Relaxed point defects in NaSiTaO5 (C2/c)

Each is one defect in a periodic cell, named by the atoms that it adds and removes. Nearby atoms may have rearranged, and its site needn't be the most stable one. Unless it was free, the lattice is the bulk crystal's, which may come from another functional.

Si in place of one O atom (Na10O49Si11Ta10, charge -2), loosely relaxed in r2SCAN:
80
Lattice="6.5435 4.3263 -6.6514 7.0481 4.3263 6.6099 10.1937 -4.3263 -0.0311" pbc="T T T"
O 15.959 0.448 -5.168
Si 12.659 1.533 -4.901
Na 8.675 2.975 -4.572
O 10.011 4.829 -4.162
O 13.461 0.488 -3.982
O 11.728 2.484 -3.962
Ta 8.396 -0.012 -3.294
Ta 15.309 0.069 -3.298
Ta 11.772 4.363 -3.331
Si 16.054 2.328 -2.9
O 6.896 3.489 -2.874
O 10.204 -0.634 -2.777
O 11.899 6.228 -2.661
O 8.703 1.72 -2.345
O 13.413 3.994 -2.343
Si 11.061 -1.58 -1.779
Na 4.234 1.544 -1.826
Na 11.067 1.489 -1.783
Si 21.082 2.815 -1.797
O 10.793 3.746 -1.771
O 14.502 -0.495 -1.66
Si 7.61 2.722 -1.651
O 7.627 -0.699 -1.645
Si 14.401 2.951 -1.517
O 17.851 3.797 -1.452
Na 14.401 5.813 -1.489
Na 17.883 1.53 -1.027
O 10.053 -2.518 -0.905
O 21.973 3.865 -0.935
O 5.012 -0.564 -0.795
O 11.851 -0.538 -0.819
O 6.546 1.8 -0.808
O 10.027 6.182 -0.756
O 16.733 6.204 -0.834
O 13.39 1.899 -0.723
O 8.341 3.762 -0.644
O 15.129 3.938 -0.397
Ta 6.747 -0.039 -0.045
Ta 13.576 0.049 0.015
Ta 10.216 4.308 -0.035
Ta 16.981 4.47 0.104
O 1.831 0.447 0.504
O 13.893 -1.892 0.577
O 8.583 0.523 0.57
O 13.763 6.722 0.619
O 15.371 0.563 0.712
O 10.406 2.467 0.663
O 11.994 4.741 0.674
O 7.026 -1.845 0.774
O 18.778 4.931 0.766
O 17.181 2.579 0.882
Na 9.393 -1.568 1.05
Si 2.684 1.471 1.446
Si 9.337 1.583 1.529
O 12.676 0.463 1.619
Na 5.982 2.844 1.598
O 9.338 4.976 1.55
Si 12.795 5.835 1.61
O 6.059 0.579 1.65
Si 16.169 1.588 1.684
Na 19.733 2.874 1.677
Na 12.69 2.727 1.843
O 16.257 5.143 1.783
O 11.825 -1.912 2.197
O 8.289 2.561 2.301
O 11.771 6.748 2.444
O 15.106 2.495 2.523
O 10.178 0.765 2.62
O 13.684 4.897 2.623
O 16.999 0.607 2.675
Ta 8.611 4.299 3.237
Ta 11.672 -0.28 3.29
O 10.404 3.709 3.842
O 13.577 -0.666 3.888
O 12.19 1.728 4.036
O 19.145 1.8 4.001
Na 14.399 1.405 4.68
O 7.846 3.608 4.829
Si 11.221 2.718 4.862
Ta 7.032 4.279 6.51

Si in place of one O atom (Na10O49Si11Ta10, charge +3, atomic moments summing to 0.5 μB), loosely relaxed in r2SCAN:
80
Lattice="6.5435 4.3263 -6.6514 7.0481 4.3263 6.6099 10.1937 -4.3263 -0.0311" pbc="T T T"
O 16.014 0.651 -5.008
Si 12.597 1.557 -5.021
Na 8.96 2.9 -4.734
O 13.469 0.544 -4.067
O 11.625 2.49 -4.091
O 9.894 4.927 -3.959
Ta 15.189 -0.262 -3.579
Ta 11.679 4.348 -3.331
Ta 8.349 -0.054 -3.242
Si 16.149 3.148 -2.91
O 10.166 -0.572 -2.681
O 6.762 3.765 -2.691
O 11.934 6.189 -2.568
O 8.542 1.797 -2.522
O 13.434 4 -2.504
Na 18.344 1.274 -2.063
Na 11.087 1.417 -1.89
O 17.429 3.517 -1.893
O 14.455 -0.542 -1.783
Si 11.022 -1.574 -1.733
O 10.873 3.634 -1.715
Na 14.334 5.903 -1.657
O 7.551 -0.651 -1.643
Na 4.09 1.44 -1.563
Si 7.536 2.743 -1.65
Si 21.185 2.725 -1.606
Si 14.252 3.076 -1.473
O 9.995 -2.537 -0.887
O 13.391 1.843 -0.884
O 16.699 6.081 -0.898
O 6.469 1.811 -0.832
O 4.957 -0.63 -0.65
O 11.852 -0.581 -0.732
O 22.004 3.746 -0.65
O 9.995 6.078 -0.737
O 8.39 3.69 -0.636
O 15.019 3.947 -0.345
Ta 13.659 -0.013 -0.14
Ta 6.686 0.015 -0.002
Ta 10.203 4.167 0.012
Ta 16.934 4.4 0.135
O 1.815 0.561 0.632
O 8.493 0.569 0.637
O 15.35 0.582 0.628
O 12.037 4.738 0.55
O 18.788 4.903 0.577
O 13.851 -1.812 0.715
O 13.853 6.781 0.714
O 7.05 -1.823 0.753
O 17.2 2.544 0.753
O 10.419 2.384 0.931
Na 9.417 -1.476 0.952
Na 19.545 2.794 1.412
Si 12.879 5.739 1.502
O 12.781 0.613 1.597
Si 2.624 1.576 1.602
Si 16.205 1.564 1.612
O 9.443 4.901 1.625
O 5.932 0.615 1.654
Si 9.295 1.475 1.7
Na 12.841 2.833 1.686
Na 6.01 2.867 1.697
O 16.297 5.03 1.724
O 11.823 -1.773 2.444
O 11.792 6.684 2.359
O 15.189 2.487 2.501
O 17.05 0.557 2.569
O 8.358 2.437 2.602
O 13.673 4.824 2.563
O 9.989 0.271 2.732
Ta 12.197 0.028 3.235
Ta 8.631 4.337 3.258
O 12.136 1.779 4.046
O 19.093 1.823 4.017
O 10.391 3.779 3.968
O 13.735 -0.565 4.116
Si 11.157 2.753 4.95
O 7.828 3.728 4.939
Na 14.673 1.453 5.086
Ta 7.104 4.294 6.573

Si in place of one O atom (Na10O49Si11Ta10, charge +1, atomic moments summing to 0.4 μB), loosely relaxed in r2SCAN:
80
Lattice="6.5435 4.3263 -6.6514 7.0481 4.3263 6.6099 10.1937 -4.3263 -0.0311" pbc="T T T"
O 16.008 0.605 -5.106
Si 12.605 1.549 -5.007
Na 8.862 2.912 -4.702
O 4.791 2.444 -4.158
O 13.507 0.579 -4.056
O 11.643 2.495 -4.079
O 9.917 4.898 -4.038
Ta 15.312 -0.058 -3.463
Ta 8.376 -0.058 -3.254
Ta 11.726 4.35 -3.331
O 6.899 3.569 -2.83
O 10.192 -0.605 -2.719
O 11.883 6.23 -2.641
O 8.667 1.722 -2.407
Si 16.022 2.283 -2.374
O 13.379 3.972 -2.387
Na 18.56 1.135 -2.293
O 17.273 3.379 -1.883
Na 10.999 1.466 -1.761
O 10.797 3.725 -1.753
Na 14.483 5.854 -1.81
Si 11.029 -1.571 -1.721
O 7.559 -0.673 -1.661
O 14.46 -0.453 -1.733
Na 4.183 1.509 -1.711
Si 21.131 2.781 -1.685
Si 7.599 2.7 -1.644
Si 14.211 3.049 -1.323
O 10.006 -2.505 -0.855
O 16.733 6.092 -0.906
O 6.498 1.803 -0.833
O 21.994 3.809 -0.78
O 4.977 -0.592 -0.694
O 11.838 -0.547 -0.743
O 10.008 6.136 -0.734
O 13.238 1.923 -0.634
O 8.363 3.737 -0.649
O 14.961 4.066 -0.277
Ta 13.616 0.027 -0.084
Ta 6.732 -0.003 -0.009
Ta 10.199 4.266 0.002
Ta 16.898 4.4 0.117
O 1.829 0.518 0.562
O 8.535 0.58 0.58
O 11.998 4.79 0.638
O 18.775 4.903 0.599
O 7.036 -1.83 0.735
O 13.845 -1.826 0.666
O 15.345 0.578 0.661
O 13.814 6.797 0.683
O 10.424 2.466 0.778
O 17.176 2.567 0.782
Na 9.47 -1.477 1.218
Si 2.628 1.543 1.533
Na 19.649 2.864 1.492
Si 9.353 1.542 1.6
Si 16.197 1.568 1.63
Na 6.032 2.867 1.631
O 9.401 4.968 1.608
Si 12.851 5.819 1.571
O 12.775 0.55 1.657
O 5.994 0.607 1.658
Na 12.802 2.816 1.714
O 16.317 5.057 1.735
O 11.786 -1.844 2.365
O 8.362 2.501 2.468
O 15.167 2.489 2.503
O 10.154 0.519 2.58
O 17.044 0.577 2.596
O 13.713 4.882 2.582
Ta 11.932 -0.028 3.209
Ta 8.638 4.341 3.248
O 10.416 3.739 3.906
O 13.559 -0.612 4.114
O 12.191 1.74 4.093
O 19.115 1.81 4.055
Si 11.2 2.747 4.922
O 7.833 3.685 4.884
Na 14.495 1.435 5.005
Ta 7.078 4.292 6.529

Si in place of one O atom (Na10O49Si11Ta10, charge +5, atomic moments summing to 0.6 μB), loosely relaxed in r2SCAN:
80
Lattice="6.5435 4.3263 -6.6514 7.0481 4.3263 6.6099 10.1937 -4.3263 -0.0311" pbc="T T T"
Na 9.145 2.87 -5.244
O 15.764 0.571 -5.094
Si 12.643 1.736 -4.93
O 11.392 2.57 -4.339
O 4.86 2.414 -4.005
O 9.892 4.9 -4.034
O 13.428 1.113 -3.612
Ta 15.454 -0.035 -3.332
Ta 11.596 4.316 -3.334
Ta 8.579 0.016 -3.093
O 10.294 -0.636 -2.759
O 13.493 3.673 -2.832
O 6.992 3.791 -2.786
O 8.68 1.82 -2.555
O 11.961 6.121 -2.599
O 15.543 1.796 -2.541
Si 13.968 2.206 -2.386
Na 14.309 5.717 -2.105
O 14.405 -0.603 -1.795
Na 17.845 1.535 -1.796
Si 21.144 2.768 -1.779
Si 11.071 -1.643 -1.653
O 7.652 -0.66 -1.743
Na 4.168 1.468 -1.671
Si 7.648 2.791 -1.666
O 10.922 3.672 -1.705
O 17.787 3.769 -1.736
Na 10.992 1.48 -1.222
O 6.574 1.819 -0.961
O 13.368 1.763 -0.953
O 9.939 -2.513 -0.873
O 9.901 6.165 -0.901
O 5.075 -0.48 -0.76
O 21.977 3.724 -0.767
O 11.822 -0.595 -0.682
O 8.368 3.802 -0.659
O 17.028 6.128 -0.648
Ta 13.652 -0.045 -0.09
Ta 17.54 4.342 -0.034
Ta 10.123 4.409 -0.04
Ta 6.731 0.131 0.083
O 15.449 0.468 0.562
O 1.7 0.588 0.632
O 8.59 0.592 0.555
O 17.235 2.504 0.601
O 11.947 4.918 0.572
O 13.805 -1.833 0.727
O 7.054 -1.743 0.739
O 10.352 2.556 0.728
O 19.168 4.727 0.844
O 13.853 6.83 0.752
Si 14.618 3.819 1.077
O 15.972 4.751 1.216
Na 9.509 -1.447 1.437
O 12.846 0.743 1.541
Si 16.293 1.486 1.47
Si 12.778 5.915 1.521
O 5.97 0.704 1.639
Si 2.548 1.57 1.603
Si 9.366 1.582 1.59
O 9.426 4.971 1.657
Na 5.85 2.916 1.928
O 15.135 2.593 2.117
Na 19.789 2.818 2.065
Na 12.023 2.968 2.134
O 13.745 4.659 2.257
O 11.75 -1.77 2.427
O 8.322 2.5 2.459
O 10.266 0.642 2.577
O 17.047 0.682 2.628
Ta 12.078 0.051 3.122
Ta 8.625 4.276 3.292
O 13.802 -0.559 3.863
O 10.404 3.637 3.924
O 12.32 1.812 4.101
O 19.141 1.755 4.107
O 7.811 3.636 4.923
Si 11.313 2.767 4.958
Na 14.512 1.426 5.179
Ta 17.199 -0.02 6.503

Si in place of one O atom (Na10O49Si11Ta10, charge +7, atomic moments summing to 0.8 μB), loosely relaxed in r2SCAN:
80
Lattice="6.5435 4.3263 -6.6514 7.0481 4.3263 6.6099 10.1937 -4.3263 -0.0311" pbc="T T T"
O 15.989 0.645 -4.973
Si 12.64 1.523 -5.009
Na 9.007 2.862 -4.879
O 13.432 0.426 -4.072
O 11.63 2.469 -4.125
O 9.953 4.882 -3.959
Ta 15.157 -0.388 -3.683
Ta 11.703 4.355 -3.533
O 10.189 -0.621 -2.789
O 13.903 3.655 -2.715
O 8.577 1.759 -2.61
O 6.617 3.689 -2.599
O 12.032 6.122 -2.625
Si 15.513 4.02 -2.398
Na 10.978 1.397 -2.011
O 17.016 3.484 -1.93
Si 11.118 -1.531 -1.817
O 14.441 -0.42 -1.751
O 7.586 -0.753 -1.679
Si 7.563 2.655 -1.714
Na 14.111 6.198 -1.678
Na 17.853 1.343 -1.568
O 11.66 3.565 -1.613
Si 11.058 6.991 -1.641
Na 4.06 1.424 -1.342
Si 13.278 3.523 -0.959
O 12.003 -0.449 -0.948
O 16.664 6.096 -0.905
O 10.163 -2.421 -0.808
O 6.556 1.755 -0.808
O 8.586 3.622 -0.822
O 22.094 3.734 -0.79
O 14.932 4.208 -0.791
O 10.171 5.93 -0.784
O 5.008 -0.673 -0.631
O 13.375 2.013 -0.41
Ta 10.28 -4.259 -0.095
Ta 6.792 -0.075 -0.072
Ta 10.251 4.104 -0.038
Ta 13.563 0.123 0.074
Ta 17.007 4.443 0.126
O 12.522 4.554 0.305
O 8.562 0.542 0.591
O 17.11 2.537 0.567
O 18.804 4.891 0.562
O 13.947 6.825 0.636
O 1.837 0.503 0.689
O 15.381 0.464 0.656
O 7.109 -1.873 0.783
O 13.735 -1.757 0.794
O 10.44 2.356 0.9
Na 9.489 -1.465 1.17
Si 13.063 5.715 1.406
Si 16.217 1.556 1.546
Na 19.514 2.744 1.464
O 6.072 0.605 1.649
Na 6.092 2.878 1.627
O 9.711 4.853 1.553
O 16.209 4.976 1.638
O 12.569 0.508 1.713
Si 9.223 1.546 1.657
Si 2.569 1.56 1.66
Na 12.661 2.765 2.095
O 11.829 6.593 2.129
O 15.172 2.455 2.418
O 11.69 -1.915 2.534
O 17.231 0.683 2.451
O 8.283 2.576 2.471
O 13.691 4.818 2.575
O 9.685 0.448 2.914
Ta 8.736 4.389 3.23
Ta 15.412 4.193 3.325
Ta 12.008 -0.164 3.358
O 19.212 1.879 3.937
O 10.472 3.726 3.909
O 13.599 -0.74 4.156
O 12.113 1.62 4.158
O 7.931 3.909 4.905
Si 11.186 2.73 4.963
Na 14.52 1.356 5.071

Si in place of one O atom (Na10O49Si11Ta10, charge -1, atomic moments summing to 0.4 μB), loosely relaxed in r2SCAN:
80
Lattice="6.5435 4.3263 -6.6514 7.0481 4.3263 6.6099 10.1937 -4.3263 -0.0311" pbc="T T T"
O 15.963 0.495 -5.17
Si 12.646 1.546 -4.93
Na 8.707 2.968 -4.59
O 10.011 4.828 -4.166
O 13.494 0.529 -3.998
O 11.719 2.488 -3.98
Ta 15.285 -0.063 -3.349
Ta 8.397 -0.018 -3.284
Ta 11.762 4.367 -3.341
Si 15.996 2.324 -2.869
O 10.208 -0.631 -2.78
O 6.885 3.514 -2.845
O 11.893 6.224 -2.663
O 8.702 1.723 -2.36
O 13.406 4.013 -2.354
Si 11.074 -1.575 -1.785
Na 4.208 1.509 -1.761
Na 11.058 1.493 -1.781
Si 21.085 2.809 -1.786
O 10.795 3.746 -1.777
O 14.53 -0.5 -1.675
O 7.632 -0.697 -1.646
Si 7.616 2.708 -1.641
Si 14.352 2.997 -1.468
O 17.783 3.734 -1.472
Na 14.404 5.836 -1.506
Na 17.901 1.514 -1
O 10.064 -2.511 -0.906
O 21.98 3.86 -0.923
O 5.022 -0.586 -0.79
O 11.868 -0.531 -0.829
O 6.538 1.793 -0.814
O 16.738 6.182 -0.837
O 13.372 1.898 -0.709
O 10.028 6.174 -0.746
O 8.348 3.754 -0.642
O 15.1 3.961 -0.355
Ta 6.746 -0.036 -0.045
Ta 13.575 0.055 0.02
Ta 10.23 4.301 -0.037
Ta 16.97 4.461 0.108
O 1.832 0.454 0.504
O 13.89 -1.882 0.577
O 8.575 0.539 0.564
O 13.768 6.744 0.621
O 15.375 0.571 0.702
O 10.408 2.471 0.665
O 12.011 4.731 0.654
O 18.786 4.916 0.742
O 7.045 -1.836 0.776
O 17.177 2.577 0.883
Na 9.433 -1.522 1.029
Si 2.684 1.475 1.449
Si 9.338 1.589 1.53
O 12.697 0.47 1.624
O 6.053 0.581 1.643
Na 5.988 2.847 1.61
O 9.35 4.97 1.552
Si 12.818 5.813 1.578
Si 16.168 1.587 1.693
Na 19.693 2.871 1.658
O 16.267 5.131 1.778
Na 12.691 2.737 1.858
O 11.832 -1.91 2.214
O 8.292 2.566 2.307
O 11.777 6.738 2.408
O 15.103 2.499 2.527
O 10.174 0.748 2.608
O 13.694 4.908 2.619
O 17.004 0.608 2.679
Ta 8.618 4.302 3.231
Ta 11.672 -0.278 3.286
O 10.402 3.7 3.848
O 13.566 -0.661 3.919
O 12.178 1.701 4.042
O 19.156 1.806 3.994
Na 14.402 1.405 4.685
O 7.849 3.638 4.843
Si 11.219 2.709 4.865
Ta 7.036 4.295 6.506

Si in place of one Na atom (Na9O50Si11Ta10, charge +3), loosely relaxed in r2SCAN:
80
Lattice="6.5435 4.3263 -6.6514 7.0481 4.3263 6.6099 10.1937 -4.3263 -0.0311" pbc="T T T"
O 15.862 1.182 -5.129
Si 12.576 1.515 -5.048
Na 9.297 2.859 -5.009
O 11.631 2.564 -4.269
O 4.7 2.602 -4.21
O 10.092 4.867 -4.107
O 13.413 0.583 -4.041
Ta 8.381 0.048 -3.37
Ta 15.129 0.033 -3.264
Ta 11.847 4.352 -3.35
O 6.77 3.762 -2.816
O 10.156 -0.521 -2.705
O 13.599 3.75 -2.695
O 8.663 1.863 -2.581
O 12.034 6.167 -2.551
O 15.419 1.79 -2.46
Na 14.537 5.737 -1.851
Si 7.648 2.851 -1.789
Si 10.935 -1.493 -1.687
O 14.387 -0.627 -1.718
Na 11.035 1.471 -1.735
Na 17.745 1.475 -1.746
Si 14.385 2.768 -1.659
Si 21.211 2.77 -1.678
O 11.043 3.702 -1.714
O 17.806 3.669 -1.66
O 7.665 -0.584 -1.592
Na 3.815 1.48 -1.607
O 13.33 1.827 -0.832
O 6.683 1.896 -0.821
O 8.418 3.884 -0.815
O 10.048 6.115 -0.767
O 16.757 6.133 -0.832
O 9.749 -2.237 -0.676
O 11.81 -0.556 -0.713
O 4.939 -0.526 -0.717
O 15.204 3.765 -0.669
O 21.997 3.795 -0.65
Ta 6.603 0.121 -0.176
Ta 10.206 4.247 -0.073
Ta 13.557 0.049 0.019
Ta 16.989 4.293 -0.038
Ta 13.63 8.493 -0.012
O 7.171 -1.923 0.647
O 15.348 0.586 0.615
O 10.206 2.301 0.599
O 18.8 4.881 0.577
Si 8.859 -1.795 0.704
O 13.814 -1.837 0.698
O 1.715 0.59 0.693
O 11.948 4.792 0.739
O 17.227 2.5 0.797
O 13.804 6.814 0.839
O 8.799 -0.097 0.865
Na 19.679 2.819 1.41
O 6.198 0.607 1.614
O 12.788 0.607 1.646
Si 2.643 1.552 1.649
Si 16.184 1.555 1.623
O 9.365 4.862 1.625
O 16.191 4.969 1.617
Si 9.418 1.349 1.67
Na 5.884 2.862 1.691
Si 12.741 5.85 1.69
Na 12.821 2.843 1.758
O 8.347 2.353 2.441
O 15.181 2.511 2.511
O 11.879 -1.856 2.558
O 16.963 0.496 2.601
O 13.594 4.923 2.72
O 10.292 0.612 2.786
Ta 8.554 4.242 3.198
Ta 12.033 -0.07 3.339
O 10.317 3.708 3.944
O 13.847 -0.562 3.985
O 12.301 1.831 4.107
O 18.859 1.708 4.155
Na 14.586 1.484 4.6
Si 11.19 2.718 4.892
O 7.749 3.684 5.002
